Relaxed structures: amorphous SiO2/HfO2 with an oxide layer of 75% La and 25% Be

Each slab has the added oxide between SiO2 below and HfO2 above. Learned potentials melted, quenched and relaxed it. DFT then relaxed only its middle, for up to 12 steps.

A slab (Be2Hf24La6O107Si24), relaxed in r2SCAN:
163
Lattice="10.5 0 0 0 10.5 0 0 0 29" pbc="T T F"
O 1.267 0.123 5.215
O 0.49 7.967 5.32
O 6.557 0.323 5.41
O 2.345 2.781 5.387
O 3.813 0.568 5.527
O 9.202 10.196 5.456
O 9.549 5.747 5.708
Si 2.338 1.19 5.845
O 5.148 8.707 5.816
Si 0.176 9.542 5.787
O 1.743 5.409 5.873
O 7.135 4.186 6.033
O 4.388 4.452 6.101
Si 0.481 6.482 6.106
O 7.004 6.656 6.129
Si 5.132 10.328 6.073
Si 2.765 4.144 6.242
Si 7.849 10.387 6.341
Si 8.097 5.47 6.409
Si 6.256 7.944 6.748
Si 5.749 4.013 6.924
O 7.51 8.94 7.011
O 1.971 1.234 7.428
O 0.181 9.492 7.402
O 5.652 2.505 7.478
O 7.8 0.941 7.602
O 5.297 0.058 7.698
O 0.517 6.892 7.68
O 2.685 3.723 7.813
O 8.501 5.274 7.984
O 5.387 7.601 8.078
Si 6.307 1.23 8.25
O 5.978 4.854 8.314
Si 0.326 8.301 8.47
Si 2.272 2.344 8.558
Si 7.474 4.74 9.122
O 9.492 8.576 9.348
O 1.578 8.678 9.369
O 0.999 2.752 9.501
Si 4.712 7.445 9.539
O 3.388 1.758 9.59
O 7.874 3.229 9.674
O 3.556 6.296 9.71
O 6.295 1.25 9.831
O 4.058 8.874 9.944
O 7.762 5.731 10.37
O 8.618 0.557 10.588
Si 7.603 1.867 10.565
Si 2.576 8.92 10.599
Si 8.974 9.422 10.63
O 5.666 7.08 10.786
O 1.571 5.027 10.883
Si 1.085 3.459 10.98
O 7.732 8.477 11.06
Si 3.166 1.356 11.159
Si 2.803 6.074 11.167
Si 7.174 6.955 11.291
O 2.456 10.388 11.29
O 2.34 7.628 11.583
O 10.179 9.336 11.727
O 2.206 2.53 11.791
O 10.187 3.49 11.752
O 4.581 1.309 11.929
O 7.098 2.329 12.061
O 3.609 5.495 12.413
O 7.397 6.487 12.814
Si 5.774 1.767 12.924
Si 9.933 8.712 13.208
La 9.43 4.881 13.314
O 10.204 7.128 13.368
O 8.41 9.116 13.593
O 6.427 0.546 13.775
O 5.112 2.681 14.074
O 0.272 9.466 14.392
La 3.708 4.634 14.485
La 8.809 0.755 14.618
La 6.831 7.894 14.741
O 9.955 2.767 14.75
O 0.804 5.128 14.919
O 5.79 5.417 15.246
O 4.792 8.931 15.326
La 0.848 7.416 15.526
La 5.198 0.674 15.766
O 2.638 3.056 15.949
O 7.461 3.217 15.913
O 8.154 5.976 15.918
O 3.117 6.75 15.913
Si 7.005 4.761 16.029
O 7.484 9.98 16.035
Hf 0.612 3.535 16.117
Be 4.024 7.989 16.227
O 9.556 4.268 17.529
O 9.121 1.103 17.612
O 1.042 1.966 17.57
O 9.387 8.136 17.554
O 6.497 1.269 17.733
O 6.849 4.787 17.718
O 1.512 7.855 17.718
O 4.116 4.628 17.766
O 1.571 4.729 17.766
O 6.862 8.012 17.758
O 4.15 8.094 17.769
O 3.685 0.941 17.988
Hf 8.094 2.786 18.008
Hf 2.898 2.91 18.034
Hf 8.205 6.484 18.03
Hf 8.112 9.801 17.962
Hf 2.976 6.375 18.114
Be 3.137 10.231 18.913
Hf 0.209 1.179 19.223
Hf 0.328 8.139 19.239
Hf 0.266 4.552 19.316
Hf 5.488 4.64 19.324
Hf 5.504 8.126 19.306
Hf 5.394 1.126 19.383
O 9.702 6.337 19.363
O 9.702 9.872 19.374
O 4.396 2.89 19.535
O 9.567 2.831 19.568
O 4.425 6.382 19.604
O 1.75 10.035 19.583
O 6.925 2.959 19.695
O 6.985 6.373 19.73
O 4.399 9.844 19.711
O 6.933 9.899 19.661
O 1.696 2.935 19.768
O 1.708 6.379 19.782
O 0.569 1.153 21.404
O 5.815 1.159 21.409
O 0.56 4.657 21.407
O 5.812 4.653 21.394
O 0.562 8.148 21.409
O 5.815 8.149 21.402
O 3.093 1.152 21.602
O 8.342 1.156 21.597
O 3.086 4.653 21.596
O 8.34 4.656 21.606
O 3.09 8.151 21.597
O 8.341 8.157 21.61
Hf 1.976 2.902 21.887
Hf 7.226 2.906 21.887
Hf 1.972 6.403 21.891
Hf 7.228 6.405 21.887
Hf 1.978 9.902 21.888
Hf 7.229 9.906 21.893
Hf 4.561 1.153 22.992
Hf 9.812 1.155 22.986
Hf 4.563 4.652 22.979
Hf 9.811 4.654 22.994
Hf 4.561 8.15 22.985
Hf 9.813 8.154 22.996
O 0.605 2.906 23.359
O 3.414 2.904 23.413
O 5.855 2.909 23.359
O 8.664 2.903 23.416
O 0.605 6.405 23.369
O 3.414 6.402 23.412
O 5.854 6.399 23.355
O 8.663 6.406 23.421
O 0.606 9.905 23.359
O 3.415 9.901 23.415
O 5.854 9.902 23.36
O 8.666 9.911 23.421

A slab (Be2Hf24La6O107Si24), relaxed in r2SCAN:
163
Lattice="10.5 0 0 0 10.5 0 0 0 29" pbc="T T F"
O 7.506 3.908 5.136
O 5.923 6.235 5.326
O 10.264 2.8 5.414
Si 8.931 3.667 5.922
Si 6.281 4.722 5.897
O 1.143 0.468 6.044
O 4.933 3.802 5.969
O 3.517 6.931 5.955
O 5.306 8.948 5.968
O 2.437 2.69 6.05
O 9.44 5.187 6.232
Si 5.055 7.336 6.191
O 4.754 1.205 6.262
Si 0.943 2.064 6.329
O 1.452 8.335 6.45
Si 3.985 2.627 6.599
O 1.377 5.684 6.775
Si 4.836 10.209 6.926
Si 2.263 7.018 6.958
Si 1.723 9.815 7.029
O 8.547 2.899 7.305
O 6.855 5.044 7.387
O 3.308 9.922 7.354
Si 10.419 5.594 7.453
O 5.298 7.05 7.779
O 0.447 2.175 7.899
O 3.798 2.827 8.203
O 10.167 6.987 8.23
O 5.816 10.239 8.232
Si 6.586 6.3 8.371
O 7.691 7.498 8.436
Si 9.658 3 8.484
O 2.628 7.058 8.538
O 1.031 9.946 8.45
O 10.247 4.505 8.636
Si 9.049 7.365 9.358
Si 3.238 2.699 9.728
Si 6.387 10.16 9.746
O 7.899 0.269 9.784
O 6.261 5.59 9.764
O 2.481 1.22 9.901
O 9.308 2.37 9.929
Si 1.531 10.431 9.874
O 2.202 3.868 10.132
Si 2.697 7.492 10.111
O 9.542 8.593 10.202
O 8.683 6.22 10.48
O 6.43 8.714 10.471
O 2.184 9.057 10.505
Si 9.094 0.937 10.649
O 5.329 0.394 10.693
O 4.515 2.77 10.724
O 4.206 7.441 10.656
O 0.141 0.213 10.791
O 1.815 6.425 10.928
Si 7.238 5.734 11.029
Si 1.875 4.824 11.446
Be 10.296 9.016 11.402
Si 5.475 7.924 11.521
Si 4.944 1.559 11.735
O 7.436 4.358 11.795
O 6.465 6.748 12.042
O 0.446 4.658 12.143
O 8.69 0.878 12.22
O 6.307 1.888 12.588
O 3.023 4.653 12.554
O 3.752 1.264 12.737
O 0.28 8.617 12.73
O 4.969 8.701 12.847
Si 7.704 1.568 13.325
Si 7.474 4.394 13.414
La 0.057 6.385 13.553
La 2.012 10.098 13.587
O 8.461 3.029 13.651
O 8.371 5.59 14.047
O 6.037 4.357 14.104
La 3.5 3.367 14.291
O 3.114 7.474 14.332
Si 4.481 8.395 14.389
O 1.89 1.601 14.565
O 7.557 0.958 14.796
O 3.915 9.796 15.004
Be 9.022 3.226 15.18
O 1.32 4.956 15.41
O 5.538 7.816 15.427
O 0.695 7.368 15.743
O 0.683 10.031 15.754
O 10.227 2.714 15.943
O 7.839 3.641 16.014
O 4.123 5.183 15.969
La 6.651 5.827 15.965
Hf 2.527 6.48 16.032
Hf 1.222 1.341 16.375
Hf 7.136 1.899 16.608
O 2.55 2.963 16.738
O 5.345 2.586 17.015
O 8.568 8.082 16.96
Hf 10.462 8.62 17.063
Hf 0.603 4.128 17.2
La 4.311 9.529 17.364
O 6.423 0.138 17.601
Hf 4.033 4.047 17.721
O 2.873 7.657 17.719
O 2.418 0.372 17.761
O 9.64 5.281 17.776
O 2.228 5.229 17.947
O 9.48 10.271 18.029
O 5.833 5.09 18.08
O 8.055 2.198 18.399
O 5.843 8.049 18.405
Hf 7.632 9.174 18.41
O 0.591 2.363 18.493
O 0.423 7.673 18.867
Hf 9.522 1.176 19.429
O 3.736 2.873 19.36
Hf 2.225 6.607 19.445
Hf 2.427 1.3 19.531
La 5.922 1.835 19.515
Hf 9.43 6.267 19.502
Hf 6.096 6.421 19.553
O 7.954 7.662 19.677
O 4.108 0.191 19.931
O 4.109 5.82 19.941
O 7.776 0.076 20.038
O 0.738 0.262 20.115
O 7.707 5.196 20.073
O 0.72 5.382 20.087
O 2.441 1.323 21.697
O 5.942 1.327 21.697
O 9.443 1.323 21.698
O 2.44 6.571 21.681
O 5.938 6.575 21.68
O 9.444 6.572 21.684
O 2.441 4.042 21.882
O 5.943 4.046 21.884
O 9.445 4.042 21.88
O 2.441 9.296 21.889
O 5.943 9.3 21.892
O 9.441 9.296 21.888
Hf 0.694 5.158 22.163
Hf 4.191 5.157 22.163
Hf 7.695 5.158 22.161
Hf 0.691 10.41 22.18
Hf 4.191 10.41 22.179
Hf 7.693 10.412 22.182
Hf 2.442 2.573 23.279
Hf 5.943 2.576 23.279
Hf 9.444 2.576 23.279
Hf 2.44 7.817 23.27
Hf 5.941 7.818 23.27
Hf 9.441 7.819 23.272
O 0.695 6.522 23.64
O 4.19 6.521 23.638
O 7.69 6.523 23.634
O 0.695 1.276 23.656
O 4.193 1.276 23.655
O 7.693 1.278 23.656
O 0.692 3.72 23.698
O 4.191 3.719 23.695
O 7.695 3.721 23.694
O 0.69 8.964 23.701
O 4.19 8.962 23.7
O 7.692 8.964 23.703

A slab (Be2Hf24La6O107Si24), relaxed in r2SCAN:
163
Lattice="10.5 0 0 0 10.5 0 0 0 29" pbc="T T F"
O 0.204 5.249 5.245
O 2.096 7.242 5.378
O 9.776 2.42 5.5
O 7.091 1.838 5.645
O 10 7.893 5.6
O 7.37 8.236 5.583
O 4.869 7.239 5.714
O 8.949 10.359 5.709
Si 0.604 6.722 5.865
Si 8.625 1.405 6.131
Si 10.411 3.842 6.082
O 4.255 3.054 6.25
Si 3.409 7.758 6.223
Si 8.78 8.806 6.182
O 3.461 9.398 6.247
Si 6.324 7.329 6.436
Si 5.748 2.313 6.533
O 7.015 5.874 6.625
O 1.421 3.504 6.665
O 9.135 4.276 6.994
O 5.224 0.851 7.054
O 2.651 1.291 7.241
Si 2.862 2.906 7.171
Si 3.783 0.12 7.278
O 6.499 3.457 7.405
Si 7.624 4.631 7.449
O 0.657 6.54 7.483
O 3.221 7.095 7.701
O 8.755 1.414 7.774
O 8.639 8.682 7.83
O 6.136 8.044 7.899
Si 1.826 6.92 8.524
O 3.176 3.6 8.63
O 3.758 9.966 8.739
Si 7.291 8.768 8.789
O 7.843 4.937 9.012
O 7.026 10.352 9.037
O 1.592 8.443 9.14
Si 8.104 1.161 9.235
O 1.696 5.782 9.69
Si 2.414 9.76 9.675
O 1.462 0.609 9.799
O 0.405 3.273 9.817
O 7.345 2.392 9.949
O 7.665 7.572 9.949
Si 3.911 3.393 10.092
O 5.387 4.152 10.075
O 9.424 0.923 10.166
Si 8.198 6.011 10.151
O 9.793 5.858 10.349
Si 0.374 1.688 10.379
Si 0.588 4.825 10.448
O 4.16 1.845 10.455
Si 6.668 3.594 10.892
O 3.04 9.389 11.126
O 3.085 4.164 11.233
O 7.524 5.028 11.331
O 0.494 1.899 11.982
O 0.584 4.573 12.09
La 5.012 0.833 12.279
O 6.366 2.941 12.32
O 0.704 9.017 12.433
Si 2.287 8.935 12.529
O 6.273 9.374 12.877
Si 0.726 3.177 12.995
La 3.724 5.225 13.122
O 2.816 7.5 13.092
O 5.659 6.635 13.327
O 8.159 7.527 13.262
Si 6.612 7.931 13.539
La 9.4 9.742 13.543
O 2.973 10.076 13.529
O 2.165 3.068 13.701
La 8.357 5.153 13.742
O 10.02 3.295 14.095
O 4.533 1.874 14.344
O 0.554 0.743 14.518
Hf 2.568 1.236 14.804
O 6.391 8.236 15.205
O 8.355 0.943 15.331
La 3.754 8.236 15.256
O 7.366 4.118 15.539
O 3.595 5.795 15.524
O 9.32 8.843 15.642
O 9.25 6.081 15.698
Hf 10.069 1.953 15.811
La 6.093 2.108 16.042
O 3.571 0.065 16.087
Be 9.707 7.487 16.271
O 1.601 2.122 16.361
Be 8.782 10.147 16.413
Si 6.694 8.354 16.807
Si 3.506 5.081 16.98
O 2.387 8.476 17.039
Hf 8.191 5.082 17.122
O 9.925 0.431 17.248
O 4.741 4.015 17.175
O 7.39 9.783 17.189
O 2.04 4.528 17.333
O 5.166 8.366 17.414
O 9.716 3.453 17.466
O 7.378 7.039 17.492
O 10.404 7.355 17.681
O 5.306 0.65 18.011
Hf 3.523 10.076 18.034
O 7.173 3.548 18.216
O 3.643 6.206 18.214
Hf 1.786 2.738 18.278
O 1.905 0.571 18.555
Hf 1.818 7.334 18.638
Hf 10.323 0.132 19.186
Hf 6.934 0.164 19.176
O 3.457 2.85 19.163
Hf 5.286 3.619 19.234
O 8.72 5.401 19.165
O 8.567 1.375 19.321
Hf 5.015 7.344 19.32
Hf 9.04 3.332 19.419
O 3.365 8.499 19.428
O 8.739 9.244 19.369
Hf 9.451 7.309 19.452
O 0.395 2.258 19.706
O 5.806 5.524 19.812
O 0.803 5.979 19.78
O 0.712 8.788 19.756
O 6.161 1.976 19.942
O 6.135 8.937 19.851
O 4.732 0.262 21.461
O 9.984 0.263 21.46
O 4.732 3.763 21.462
O 9.983 3.762 21.457
O 4.733 7.261 21.459
O 9.982 7.268 21.459
O 2.012 0.267 21.654
O 7.262 0.26 21.66
O 2.011 3.765 21.656
O 7.259 3.759 21.656
O 2.01 7.268 21.651
O 7.261 7.263 21.657
Hf 0.897 2.016 21.942
Hf 6.146 2.009 21.946
Hf 0.897 5.517 21.939
Hf 6.147 5.511 21.944
Hf 0.894 9.017 21.94
Hf 6.146 9.012 21.945
Hf 3.48 0.263 23.046
Hf 8.734 0.261 23.048
Hf 3.483 3.764 23.047
Hf 8.734 3.761 23.043
Hf 3.481 7.265 23.043
Hf 8.733 7.264 23.045
O 4.777 2.012 23.419
O 10.028 2.015 23.416
O 4.779 5.516 23.419
O 10.029 5.516 23.413
O 4.771 9.012 23.413
O 10.025 9.017 23.415
O 2.335 2.016 23.471
O 7.587 2.012 23.473
O 2.337 5.517 23.466
O 7.589 5.511 23.468
O 2.33 9.016 23.47
O 7.582 9.013 23.478

A slab (Be2Hf24La6O107Si24), relaxed in r2SCAN:
163
Lattice="10.5 0 0 0 10.5 0 0 0 29" pbc="T T F"
O 7.592 0.254 5.266
O 5.003 0.852 5.257
O 8.409 8.034 5.271
O 2.281 0.068 5.543
O 10.147 10.115 5.492
O 7.334 5.437 5.644
O 4.732 4.597 5.706
O 6.743 2.852 5.812
Si 8.635 9.6 5.794
Si 6.46 1.243 5.927
O 3.147 2.494 6.01
O 2.041 4.934 5.98
Si 3.574 0.929 6.055
O 9.927 5.965 6.077
Si 8.407 6.592 6.102
Si 6.264 4.363 6.262
Si 3.355 4.049 6.395
Si 0.918 10.482 6.441
Si 0.693 5.272 6.848
O 0.814 1.424 7.163
O 8.428 9.501 7.403
O 3.861 0.274 7.53
O 6.341 0.931 7.519
O 0.218 3.897 7.512
O 7.872 6.981 7.594
O 0.94 9.397 7.645
O 5.873 8.886 7.71
O 6.105 4.55 7.893
O 3.555 4.084 8.02
O 1.153 6.205 8.075
Si 7.405 8.448 8.099
Si 5.293 10.36 8.171
Si 0.314 2.493 8.254
O 9.287 2.164 8.647
Si 4.897 4.13 8.934
Si 0.701 9.518 9.277
O 1.308 2.501 9.502
Si 1.291 6.682 9.586
O 7.386 8.546 9.712
O 9.835 10.315 9.703
O 0.394 7.999 9.802
O 5.196 10.238 9.788
Si 9.023 1.185 9.932
O 5.084 2.836 9.871
O 2.84 6.982 9.887
O 4.888 5.358 9.998
O 1.953 10.141 10.015
O 7.463 1.159 10.252
Si 6.069 9.045 10.524
O 0.818 5.551 10.649
La 2.902 1.53 10.681
Si 4.127 6.557 10.741
O 5.097 7.825 10.8
O 9.559 1.911 11.348
La 6.967 3.022 11.436
O 8.931 4.562 11.379
Si 10.343 5.223 11.86
O 6.549 9.526 11.953
Be 8.195 5.759 12.063
O 3.749 6.151 12.254
O 6.778 5.486 12.41
O 2.759 2.948 12.549
O 9.508 6.574 12.454
Si 9.583 1.476 12.915
O 2.877 9.963 12.857
O 0.474 0.664 13.086
O 0.623 4.537 13.097
O 8.25 0.543 13.158
Be 9.612 7.939 13.167
Si 7.36 9.726 13.305
O 0.467 8.556 13.514
Si 1.387 9.907 13.528
Si 2.012 3.788 13.655
O 8.274 8.484 13.797
O 9.273 2.687 13.884
O 6.22 3.413 13.866
Si 3.754 6.208 13.872
Si 6.526 5.026 13.972
O 6.132 9.961 14.348
O 2.784 5.031 14.376
O 3.151 7.613 14.402
O 5.255 5.954 14.465
Hf 4.093 9.481 14.503
O 7.82 5.382 14.856
O 1.587 2.919 14.979
O 1.837 10.017 15.115
O 3.994 0.659 15.465
La 6.1 1.774 15.743
La 9.494 3.962 15.732
La 1.058 7.837 16.042
O 4.928 8.437 16.115
Hf 2.232 1.497 16.195
La 7.27 8.152 16.269
O 0.234 1.217 16.474
O 7.891 10.353 16.71
O 4.16 2.778 16.772
O 10.051 6.218 16.791
O 7.66 3.057 16.902
O 2.58 6.716 17.348
O 7.547 6.316 17.715
O 10.319 9.155 17.735
O 2.538 9.501 17.713
Hf 9.486 0.461 17.756
Hf 4.068 8.124 17.882
O 2.191 2.211 18.149
O 5.975 1.533 18.331
O 9.606 2.562 18.462
O 5.814 8.965 18.6
Hf 4.247 2.715 18.699
Hf 9.514 6.206 18.757
O 4.719 6.43 18.763
Hf 7.587 2.811 18.872
O 5.878 4.005 19.131
O 0.597 4.741 19.07
Hf 2.262 6.001 19.192
Hf 1.283 9.271 19.243
Hf 6.523 5.946 19.333
O 0.607 7.33 19.318
Hf 0.822 2.683 19.434
O 0.451 0.611 19.491
O 8.004 0.816 19.645
Hf 5.994 0.004 19.671
O 3.133 4.207 19.73
O 8.359 4.603 19.698
O 4.073 0.858 19.797
O 8.309 7.495 19.796
O 2.996 7.963 19.779
O 1.856 2.585 21.36
O 7.104 2.588 21.371
O 1.853 6.089 21.364
O 7.1 6.091 21.377
O 1.851 9.58 21.36
O 7.099 9.584 21.373
O 4.384 2.584 21.561
O 9.631 2.586 21.565
O 4.383 6.084 21.558
O 9.629 6.086 21.565
O 4.38 9.582 21.566
O 9.627 9.581 21.569
Hf 3.271 0.833 21.843
Hf 3.269 4.333 21.843
Hf 3.266 7.832 21.846
Hf 8.519 0.834 21.855
Hf 8.517 4.335 21.857
Hf 8.513 7.834 21.859
Hf 0.609 2.582 22.948
Hf 0.607 9.58 22.95
Hf 5.854 2.583 22.954
Hf 0.604 6.083 22.951
Hf 5.848 6.083 22.958
Hf 5.852 9.582 22.958
O 1.902 0.83 23.314
O 7.149 0.835 23.326
O 1.902 4.329 23.317
O 7.149 4.331 23.332
O 1.902 7.835 23.324
O 7.149 7.838 23.337
O 4.707 0.835 23.377
O 9.962 0.834 23.377
O 4.706 4.336 23.374
O 9.961 4.336 23.379
O 4.705 7.83 23.377
O 9.96 7.831 23.381

A slab (Be2Hf24La6O107Si24), relaxed in r2SCAN:
163
Lattice="10.5 0 0 0 10.5 0 0 0 29" pbc="T T F"
O 1.678 7.81 5.131
O 2.26 10.498 5.363
O 1.025 2.388 5.573
O 1.518 5.007 5.628
O 9.948 6.637 5.596
O 4.038 8.484 5.783
O 7.526 5.428 5.902
Si 1.042 6.544 5.912
Si 2.509 8.99 5.889
Si 2.102 1.363 6.239
O 3.497 2.172 6.228
O 5.747 3.474 6.303
Si 0.705 3.779 6.348
O 9.637 4.157 6.321
O 5.216 6.1 6.263
O 5.687 0.768 6.388
Si 9.001 5.64 6.45
Si 6.244 4.941 6.749
Si 4.978 2.168 6.843
Si 4.938 7.596 6.791
O 6.199 8.6 7.063
O 2.074 9.091 7.441
O 1.365 6.654 7.511
Si 6.011 10.142 7.53
O 1.629 1.094 7.787
O 8.922 6.267 7.942
O 0.963 3.523 7.95
O 7.383 0.137 8.197
O 9.574 1.588 8.247
O 4.189 7.248 8.159
O 6.573 4.87 8.356
Si 1.471 7.997 8.437
O 4.911 2.234 8.486
Si 0.591 2.062 8.59
O 4.709 10.22 8.555
O 10.448 8.305 8.864
Si 8.236 1.189 9.066
Si 6.058 3.426 9.162
Si 9.386 7.11 9.212
O 7.404 2.569 9.261
Si 3.884 7.409 9.721
O 2.284 7.667 9.782
O 8.081 7.811 9.864
O 0.93 1.791 10.16
O 10.038 6.007 10.198
Si 4.544 10.309 10.16
O 4.454 8.697 10.533
O 8.452 0.586 10.562
O 5.599 4.015 10.597
O 3.302 0.676 10.679
O 4.073 6.125 10.661
O 5.832 0.404 10.914
Si 1.72 0.772 11.193
Si 5.317 5.389 11.445
O 6.462 6.523 11.433
Si 7.646 7.628 11.419
O 1.274 9.76 11.396
Si 7.288 0.195 11.646
Si 9.872 5.769 11.802
O 7.378 9.107 12.025
O 9.284 4.362 12.265
O 8.864 7.011 12.261
O 0.789 6.125 12.505
La 2.457 8.098 12.502
O 1.671 1.486 12.678
O 7.247 1.135 12.947
O 4.919 5.015 12.936
O 4.789 8.692 13.441
La 9.035 2.78 13.915
O 10.273 0.336 14.076
Si 1.371 0.663 14.103
O 3.204 3.446 14.137
La 5.087 0.643 14.207
Si 3.942 4.863 14.265
O 2.895 6.115 14.304
O 0.983 8.096 14.274
O 2.616 10.084 14.259
Hf 0.628 5.98 14.571
Be 1.825 3.143 14.666
O 0.542 3.994 14.673
Si 5.647 8.299 14.774
Be 7.793 6.01 14.88
O 6.615 7.025 14.918
O 7.601 4.441 14.952
O 9.245 6.584 14.962
O 6.564 9.644 15.059
La 9.361 8.999 15.205
O 1.584 1.748 15.309
O 4.887 4.772 15.601
O 4.432 8.252 15.929
Hf 2.279 8.512 15.899
O 7.917 1.986 16.055
O 5.084 1.929 16.24
Hf 6.425 3.59 16.324
O 1.222 6.773 16.322
O 0.884 9.705 16.38
La 4.67 6.542 17.61
La 0.944 1.165 17.678
O 9.343 10.064 17.715
Hf 8.031 1.088 17.848
O 6.405 4.957 17.795
O 3.141 0.166 17.905
O 10.141 5.082 17.97
O 2.821 5.194 18.046
O 2.621 8.007 17.966
O 6.337 10.348 17.98
Hf 4.831 1.208 18.16
Hf 1.123 6.351 18.276
O 6.637 2.478 18.389
O 9.425 2.274 18.595
O 1.365 2.842 19.258
O 4.387 2.792 19.293
O 0.439 7.781 19.409
O 4.764 8.115 19.393
O 7.985 8.06 19.388
Hf 9.986 3.951 19.527
Hf 2.975 9.336 19.475
Hf 6.288 4.077 19.607
Hf 9.637 9.182 19.584
Hf 2.876 4.035 19.656
Hf 6.421 9.186 19.665
O 1.135 10.338 19.893
O 4.623 0.096 20.051
O 8.051 0.133 20.071
O 8.125 4.754 20.071
O 1.154 5.261 20.132
O 4.694 5.261 20.073
O 2.869 4.068 21.727
O 6.371 4.068 21.728
O 9.871 4.07 21.73
O 2.871 9.318 21.716
O 6.368 9.321 21.716
O 9.871 9.324 21.714
O 2.87 1.345 21.91
O 6.37 1.345 21.914
O 9.87 1.349 21.912
O 2.871 6.592 21.922
O 6.372 6.593 21.92
O 9.871 6.595 21.91
Hf 1.119 0.23 22.198
Hf 4.619 0.228 22.196
Hf 8.12 0.231 22.197
Hf 1.12 5.478 22.211
Hf 4.62 5.478 22.212
Hf 8.121 5.477 22.212
Hf 2.87 2.81 23.306
Hf 6.37 2.81 23.308
Hf 9.871 2.811 23.31
Hf 2.871 8.067 23.303
Hf 6.372 8.067 23.302
Hf 9.871 8.065 23.297
O 1.12 1.661 23.729
O 4.619 1.662 23.727
O 8.12 1.662 23.73
O 1.121 4.104 23.683
O 4.619 4.104 23.681
O 8.119 4.104 23.684
O 1.116 6.917 23.732
O 4.621 6.917 23.735
O 8.124 6.918 23.732
O 1.119 9.356 23.669
O 4.618 9.357 23.67
O 8.117 9.357 23.666

A slab (Be2Hf24La6O107Si24), relaxed in r2SCAN:
163
Lattice="10.5 0 0 0 10.5 0 0 0 29" pbc="T T F"
O 0.426 2.668 5.119
O 3.056 2.138 5.242
O 5.72 2.302 5.184
O 8.345 2.953 5.272
O 6.562 4.777 5.75
Si 6.883 3.196 5.88
Si 4.426 1.811 6.032
Si 9.728 3.36 5.98
Si 1.737 2.535 6.075
O 10.031 4.957 6.105
O 4.343 6.039 6.074
O 3.531 8.483 6.153
O 1.696 6.511 6.253
O 4.562 0.267 6.409
Si 3.181 6.99 6.654
O 1.871 3.975 6.844
Si 5.746 5.693 6.799
Si 0.891 5.282 6.945
O 1.403 1.349 7.151
O 6.633 6.939 7.287
Si 4.098 9.515 7.276
O 4.299 2.592 7.456
O 6.863 2.815 7.474
O 9.836 2.84 7.534
O 9.449 0.381 8.009
Si 0.095 1.511 8.107
O 5.412 4.876 8.16
O 5.341 8.984 8.165
Si 5.512 3.273 8.275
O 3.284 7.019 8.289
O 7.892 8.933 8.336
O 2.936 9.624 8.427
O 0.522 5.616 8.483
Si 6.588 8.017 8.491
O 10.204 8.147 8.766
Si 9.255 9.496 8.887
Si 3.059 8.282 9.342
Si 10.207 6.632 9.403
O 0.543 1.777 9.626
O 8.707 6.086 9.65
O 5.425 2.734 9.792
O 6.516 7.372 9.956
O 1.747 8.519 10.242
O 4.153 8.063 10.507
O 9.135 9.865 10.471
O 2.881 2.591 10.562
Si 7.674 6.609 10.778
O 0.35 6.56 10.911
Si 1.375 2.144 10.974
Si 4.407 2.777 11.088
Si 1.203 7.756 11.538
O 4.55 4.338 11.6
O 7.043 5.383 11.597
O 0.631 3.42 11.718
O 8.368 7.679 11.788
O 1.396 0.869 11.937
Si 9.07 9.134 11.92
Si 4.026 7.888 12.1
O 4.776 1.79 12.286
O 0.222 8.861 12.291
Si 5.648 5.187 12.39
O 2.47 7.346 12.464
O 4.965 6.671 12.642
O 4.335 9.191 12.913
Be 0.921 10.338 12.876
O 8.509 10.008 13.107
Si 0.561 3.911 13.264
O 10.345 5.388 13.535
O 5.862 4.643 13.886
O 2.024 3.999 13.976
La 4.396 0.51 14.12
O 10.175 2.861 14.169
O 0.992 10.349 14.35
La 8.566 1.177 14.702
O 8.006 6.124 14.692
La 3.548 5.801 14.859
Si 9.63 5.99 14.887
Be 6.673 5.389 14.965
O 6.393 0.826 15.226
O 10.082 7.542 15.191
O 2.578 7.84 15.583
Hf 0.832 9.092 15.829
La 7.504 8.197 15.933
O 5.147 8.853 15.895
La 1.069 3.195 16.148
O 9.892 5.062 16.19
O 5.853 5.843 16.162
O 9.49 10.134 16.178
O 2.724 10.079 16.36
O 2.494 4.882 16.481
Si 3.7 8.623 16.646
La 5.956 0.558 17.64
O 8.097 1.642 17.724
O 3.769 7.239 17.678
O 3.869 1.789 17.847
O 7.887 6.848 17.815
O 0.751 1.486 17.914
O 0.769 9.408 17.98
O 7.764 9.442 18.008
O 7.775 4.295 18.073
O 0.741 6.727 18.078
O 4.129 9.538 18.146
O 0.731 4.184 18.242
Hf 6.135 5.472 18.187
Hf 9.465 0.253 18.281
O 4.325 4.553 18.283
Hf 9.532 5.536 18.349
Hf 2.472 0.368 18.424
Hf 2.454 5.577 18.422
O 5.997 1.877 19.532
O 5.92 7 19.473
Hf 7.768 2.892 19.569
Hf 4.245 2.979 19.581
Hf 0.728 8.095 19.622
Hf 7.689 8.184 19.598
Hf 0.711 2.809 19.716
Hf 4.25 8.193 19.661
O 9.496 1.697 19.834
O 9.44 6.995 19.819
O 2.465 1.76 19.925
O 2.526 7.023 19.918
O 9.477 4.279 20.048
O 9.493 9.524 19.985
O 2.43 9.564 20.048
O 2.481 4.288 20.069
O 6.097 4.312 20.067
O 5.991 9.434 20.095
O 0.738 3.132 21.734
O 4.24 3.132 21.73
O 7.747 3.13 21.734
O 0.737 8.384 21.723
O 4.239 8.385 21.724
O 7.743 8.379 21.726
O 0.737 0.411 21.917
O 4.241 0.411 21.92
O 7.74 0.407 21.915
O 0.735 5.658 21.925
O 4.237 5.657 21.927
O 7.74 5.657 21.926
Hf 2.485 4.543 22.216
Hf 5.988 4.545 22.218
Hf 9.488 4.54 22.221
Hf 2.487 9.796 22.204
Hf 5.989 9.794 22.207
Hf 9.489 9.79 22.203
Hf 0.737 1.875 23.313
Hf 4.24 1.879 23.312
Hf 7.741 1.872 23.313
Hf 0.736 7.132 23.309
Hf 4.236 7.133 23.31
Hf 7.739 7.13 23.312
O 2.488 0.729 23.732
O 5.993 0.729 23.736
O 9.487 0.724 23.733
O 2.49 3.17 23.687
O 5.987 3.171 23.687
O 9.489 3.167 23.695
O 2.485 5.983 23.74
O 5.988 5.985 23.739
O 9.486 5.981 23.743
O 2.485 8.424 23.676
O 5.984 8.425 23.682
O 9.488 8.422 23.682
